Relaxed structures: Im-3m Mo(110) on P-1 CaGe2O5(010)

5 cells of Mo(110) on 1 of CaGe2O5(010), with [1-1-3] along [100]; the film is strained by +3.8% and −0.1% in the plane and −1.2% along its normal. The learned potential PET-MAD placed the film on the substrate, for up to three pairs of terminations. DFT then relaxed up to 6 Å on each side of the interface, with the rest of the substrate held and the rest of the film rigid, and the same atoms of each slab alone.

The interface (Ca8Ge16Mo30O40), relaxed in r2SCAN+rVV10:
94
Lattice="5.4127 0 0 1.399 6.7135 0 0 0 46.08" pbc="T T F"
O 2.936 3.001 6.678
Ca 2.663 1.067 7.821
Ge 3.402 4.178 7.823
O 4.818 5.292 7.809
O 2.251 5.444 8.307
O 4.615 0.602 8.868
O 3.706 2.982 9.157
Ge 6.045 5.426 9.206
O 0.804 3.568 9.556
Ge 5.223 2.079 9.669
O 1.559 1.283 10.018
O 4.549 5.518 10.594
O 1.688 5.599 10.944
Ca 2.558 3.341 11.049
Ge 3.172 6.541 10.995
O 4.523 1.82 11.309
O 2.187 0.345 12.65
Ca 5.552 5.706 12.84
Ge 5.025 2.42 12.851
O 1.084 3.375 12.867
O 3.756 3.579 13.265
O 5.203 1.022 13.887
O 2.032 5.358 14.084
Ge 1.476 0.223 14.434
Ge 2.175 3.579 14.434
O 2.319 1.801 14.785
O 4.56 6.136 14.982
O 6.008 3.58 15.604
Ca 4.211 1.453 16.029
O 3.266 3.783 16.001
Ge 4.738 4.739 16.018
O 0.764 0.1 16.219
O 5.205 5.269 17.621
Ge 1.231 0.63 17.822
O 2.703 1.586 17.838
Ca 1.758 3.916 17.811
O 5.374 1.789 18.236
O 2.808 5.946 18.858
O 3.65 3.568 19.055
Ge 3.794 1.79 19.405
Ge 4.494 5.146 19.405
O 3.938 0.011 19.756
O 6.179 4.347 19.953
O 2.214 1.79 20.575
O 4.885 1.994 20.972
Ge 0.944 2.949 20.989
Ca 1.816 6.377 21
O 3.783 5.077 21.171
O 1.496 3.455 22.564
Ge 4.235 5.572 22.791
O 5.722 6.51 22.844
Ca 3.397 2.029 22.857
O 2.867 6.572 23.275
O 4.458 4.072 23.695
Ge 0.791 3.282 24.218
O 5.183 1.815 24.283
Ge 6.657 6.688 24.596
O 2.307 2.484 24.922
O 1.317 4.832 24.917
O 4.969 6.641 25.36
Ca 3.445 4.723 25.689
O 0.996 0.157 26.053
Ge 2.55 1.18 26.229
O 4.104 3.527 27.458
Mo 0.89 0.535 28.562
Mo 3.264 1.915 28.562
Mo 5.777 3.323 28.647
Mo 2.77 4.597 28.73
Mo 5.305 6.029 28.691
Mo 3.769 6.642 30.748
Mo 4.848 1.262 30.762
Mo 1.856 2.584 30.788
Mo 4.298 3.92 30.795
Mo 1.301 5.303 30.8
Mo 0.879 0.582 32.967
Mo 3.32 1.919 32.96
Mo 5.773 3.264 32.986
Mo 2.81 4.614 32.981
Mo 5.251 5.954 32.962
Mo 4.814 1.252 35.17
Mo 1.846 2.595 35.17
Mo 4.291 3.937 35.17
Mo 1.323 5.28 35.17
Mo 3.768 6.623 35.17
Mo 0.889 0.58 37.369
Mo 3.333 1.923 37.369
Mo 5.778 3.266 37.369
Mo 2.811 4.608 37.369
Mo 5.255 5.951 37.369
Mo 4.817 1.25 39.448
Mo 1.849 2.592 39.448
Mo 4.294 3.935 39.448
Mo 1.326 5.278 39.448
Mo 3.771 6.62 39.448

The strained slab of Im-3m Mo(110) alone (Mo30), relaxed in r2SCAN+rVV10:
30
Lattice="5.4127 0 0 1.399 6.7135 0 0 0 24" pbc="T T F"
Mo 0.932 0.589 6.598
Mo 3.377 1.931 6.598
Mo 5.822 3.274 6.598
Mo 2.854 4.617 6.598
Mo 5.299 5.96 6.598
Mo 4.86 1.26 8.68
Mo 1.892 2.603 8.68
Mo 4.337 3.945 8.68
Mo 1.369 5.288 8.68
Mo 3.814 6.631 8.68
Mo 0.931 0.589 10.88
Mo 3.376 1.932 10.88
Mo 5.82 3.274 10.88
Mo 2.853 4.617 10.88
Mo 5.298 5.96 10.88
Mo 4.859 1.261 13.091
Mo 1.891 2.603 13.091
Mo 4.336 3.946 13.091
Mo 1.368 5.289 13.091
Mo 3.813 6.632 13.091
Mo 0.933 0.589 15.289
Mo 3.378 1.932 15.289
Mo 5.823 3.275 15.289
Mo 2.855 4.617 15.289
Mo 5.3 5.96 15.289
Mo 4.861 1.258 17.369
Mo 1.893 2.601 17.369
Mo 4.338 3.944 17.369
Mo 1.371 5.286 17.369
Mo 3.815 6.629 17.369
